Relaxed crystal structures

NbPt6Cd (P4/mmm), relaxed in r2SCAN:
{"group": "P4/mmm", "cell": {"a": 3.998, "c": 7.915}, "sites": [["Nb", "1a", 0, 0, 0], ["Pt", "1c", 0.5, 0.5, 0], ["Pt", "1d", 0.5, 0.5, 0.5], ["Pt", "4i", 0, 0.5, 0.2398], ["Cd", "1b", 0, 0, 0.5]]}

Nb5Pt3 (Cmmm), relaxed in r2SCAN:
{"group": "Cmmm", "cell": {"a": 7, "b": 8.813, "c": 4.359}, "sites": [["Nb", "2a", 0, 0, 0], ["Nb", "4e", 0.25, 0.25, 0], ["Nb", "4j", 0, 0.2832, 0.5], ["Pt", "2b", 0.5, 0, 0], ["Pt", "4h", 0.225, 0, 0.5]]}

NbPt2Zn (P4/mmm), relaxed in r2SCAN:
{"group": "P4/mmm", "cell": {"a": 2.842, "c": 7.508}, "sites": [["Nb", "1a", 0, 0, 0], ["Pt", "2h", 0.5, 0.5, 0.263], ["Zn", "1b", 0, 0, 0.5]]}

Nb5Pt3 (P63/mcm), relaxed in r2SCAN:
{"group": "P6_3/mcm", "cell": {"a": 8.043, "c": 4.992}, "sites": [["Nb", "4d", "1/3", "2/3", 0], ["Nb", "6g", 0.2443, 0, 0.25], ["Pt", "6g", 0.6036, 0, 0.25]]}
